Relaxed structures: Fm-3m SrO(100) on P-3m1 Hf2N2S(01-11)

4 cells of SrO(100) on 2 of Hf2N2S(01-11), with [011] along [2-1-10]; the film is strained by −1.9% and −2.5% in the plane and +1.4% along its normal. The learned potential PET-MAD placed the film on the substrate, for up to three pairs of terminations. DFT then relaxed up to 6 Å on each side of the interface, with the rest of the substrate held and the rest of the film rigid, and the same atoms of each slab alone.

The interface (32 Hf, 32 N, 28 O, 16 S and 28 Sr atoms), relaxed in r2SCAN+rVV10:
136
Lattice="3.5708 0 0 0 14.2048 0 0 0 53.76" pbc="T T F"
N 3.565 5.532 7.316
N 1.78 12.635 7.316
S 0.005 2.263 7.945
S 1.79 9.365 7.945
Hf 1.78 4.668 7.99
Hf 3.566 11.771 7.99
Hf 1.778 0.225 8.334
Hf 3.564 7.328 8.334
N 1.779 6.498 9.067
N 3.565 13.6 9.067
N 1.787 3.997 10.008
N 0.001 11.1 10.008
Hf 0 3.123 10.734
Hf 1.786 10.225 10.734
S 1.784 0.996 10.923
S 3.569 8.099 10.923
Hf 1.786 5.913 11.05
Hf 0.001 13.015 11.05
N 0.001 5.053 11.726
N 1.786 12.155 11.726
N 0 2.631 12.83
N 1.785 9.734 12.83
Hf 1.785 1.782 13.565
Hf 0 8.884 13.565
S 1.785 6.732 13.669
S 0 13.835 13.669
Hf 0 4.58 13.773
Hf 1.785 11.683 13.773
N 1.785 3.731 14.507
N 0 10.833 14.507
N 1.785 1.285 15.614
N 0 8.387 15.614
Hf 0 0.436 16.349
Hf 1.785 7.538 16.349
S 0 5.386 16.453
S 1.785 12.488 16.453
Hf 1.785 3.234 16.557
Hf 0 10.336 16.557
N 0 2.384 17.291
N 1.785 9.487 17.291
N 1.785 7.041 18.398
N 0 14.143 18.398
Hf 0 6.191 19.132
Hf 1.785 13.294 19.132
S 1.785 4.039 19.237
S 0 11.142 19.237
Hf 0 1.887 19.341
Hf 1.785 8.99 19.341
N 1.785 1.038 20.075
N 0 8.14 20.075
N 0 5.694 21.182
N 1.785 12.797 21.182
Hf 1.785 4.845 21.916
Hf 0 11.947 21.916
S 0 2.693 22.02
S 1.785 9.795 22.02
Hf 1.785 0.541 22.125
Hf 0 7.643 22.125
N 1.785 6.794 22.859
N 0 13.896 22.859
N 1.786 4.36 23.955
N 0 11.483 23.985
Hf 0 3.489 24.622
S 0 8.408 24.747
Hf 1.785 10.669 24.71
S 1.786 1.347 24.78
Hf 1.786 6.307 24.899
Hf 0 13.382 24.985
N 0 5.455 25.636
N 1.785 12.561 25.772
N 0.001 2.954 26.63
N 1.785 10.002 26.643
Hf 0 9.174 27.288
Hf 1.786 2.131 27.375
Hf 0.001 4.81 27.604
S 0.001 0.135 27.721
S 1.785 7.118 27.862
Hf 1.785 11.871 27.99
N 1.787 3.953 28.357
N 3.57 10.87 28.387
O 1.784 12.423 30.034
Sr 3.569 0.042 30.64
Sr 3.568 3.599 30.82
Sr 3.568 7.12 30.823
O 1.784 1.728 30.87
Sr 3.569 10.617 30.851
O 1.783 8.949 31.038
O 1.782 5.382 31.091
O 3.569 14.136 33.339
Sr 1.783 1.777 33.378
O 3.568 3.506 33.447
Sr 1.783 5.336 33.474
O 3.568 7.137 33.5
Sr 1.783 8.864 33.467
O 3.569 10.747 33.454
Sr 1.783 12.443 33.536
Sr 3.568 0.004 36.058
O 1.783 1.78 36.058
Sr 3.568 3.555 36.058
O 1.783 5.331 36.058
Sr 3.568 7.107 36.058
O 1.783 8.882 36.058
Sr 3.568 10.658 36.058
O 1.783 12.433 36.058
O 3.568 0.004 38.668
Sr 1.783 1.78 38.668
O 3.568 3.555 38.668
Sr 1.783 5.331 38.668
O 3.568 7.107 38.668
Sr 1.783 8.882 38.668
O 3.568 10.658 38.668
Sr 1.783 12.433 38.668
Sr 3.568 0.004 41.279
O 1.783 1.78 41.279
Sr 3.568 3.555 41.279
O 1.783 5.331 41.279
Sr 3.568 7.107 41.279
O 1.783 8.882 41.279
Sr 3.568 10.658 41.279
O 1.783 12.433 41.279
O 3.568 0.006 43.882
Sr 1.783 1.781 43.888
O 3.568 3.557 43.882
Sr 1.783 5.332 43.888
O 3.568 7.108 43.882
Sr 1.783 8.883 43.888
O 3.568 10.659 43.882
Sr 1.783 12.435 43.888
O 1.783 1.777 46.394
O 1.783 5.328 46.394
O 1.783 8.879 46.394
O 1.783 12.43 46.394
Sr 3.569 0.004 46.478
Sr 3.569 3.555 46.478
Sr 3.569 7.106 46.478
Sr 3.569 10.657 46.478

The strained slab of Fm-3m SrO(100) alone (28 O and 28 Sr atoms), relaxed in r2SCAN+rVV10:
56
Lattice="3.5708 0 0 0 14.2048 0 0 0 28.8" pbc="T T F"
Sr 3.57 0.011 6.612
Sr 3.57 3.562 6.612
Sr 3.57 7.114 6.612
Sr 3.57 10.665 6.612
O 1.784 1.786 6.677
O 1.784 5.337 6.677
O 1.784 8.888 6.677
O 1.784 12.44 6.677
O 3.57 0.011 9.165
Sr 1.784 1.787 9.192
O 3.57 3.563 9.165
Sr 1.784 5.338 9.192
O 3.57 7.114 9.165
Sr 1.784 8.889 9.192
O 3.57 10.665 9.165
Sr 1.784 12.441 9.192
Sr 3.57 0.012 11.79
O 1.785 1.787 11.79
Sr 3.57 3.563 11.79
O 1.785 5.339 11.79
Sr 3.57 7.114 11.79
O 1.785 8.89 11.79
Sr 3.57 10.665 11.79
O 1.785 12.441 11.79
O 3.57 0.012 14.4
Sr 1.785 1.787 14.4
O 3.57 3.563 14.4
Sr 1.785 5.339 14.4
O 3.57 7.114 14.4
Sr 1.785 8.89 14.4
O 3.57 10.665 14.4
Sr 1.785 12.441 14.4
Sr 3.57 0.012 17.01
O 1.785 1.787 17.01
Sr 3.57 3.563 17.01
O 1.785 5.339 17.01
Sr 3.57 7.114 17.01
O 1.785 8.89 17.01
Sr 3.57 10.665 17.01
O 1.785 12.441 17.01
O 3.57 0.013 19.614
Sr 1.785 1.788 19.62
O 3.57 3.565 19.614
Sr 1.785 5.34 19.62
O 3.57 7.116 19.614
Sr 1.785 8.891 19.62
O 3.57 10.667 19.614
Sr 1.785 12.442 19.62
O 1.784 1.784 22.125
O 1.784 5.335 22.125
O 1.784 8.887 22.125
O 1.784 12.438 22.125
Sr 0 0.011 22.209
Sr 0 3.563 22.209
Sr 0 7.114 22.209
Sr 0 10.665 22.209
